Relaxed crystal structures

CaCu4Al8 (I4/mmm), relaxed in r2SCAN:
{"group": "I4/mmm", "cell": {"a": 8.775, "c": 5.097}, "sites": [["Ca", "2a", 0, 0, 0], ["Cu", "8f", 0.25, 0.25, 0.25], ["Al", "8i", 0.3482, 0, 0], ["Al", "8j", 0.2794, 0.5, 0]]}

Ca3Cu2Al7 (R-3m), relaxed in r2SCAN:
{"group": "R-3m", "cell": {"a": 5.556, "c": 25.656}, "sites": [["Ca", "3a", 0, 0, 0], ["Ca", "6c", 0, 0, 0.1431], ["Cu", "6c", 0, 0, 0.3349], ["Al", "3b", 0, 0, 0.5], ["Al", "18h", 0.1649, 0.8351, 0.2566]]}
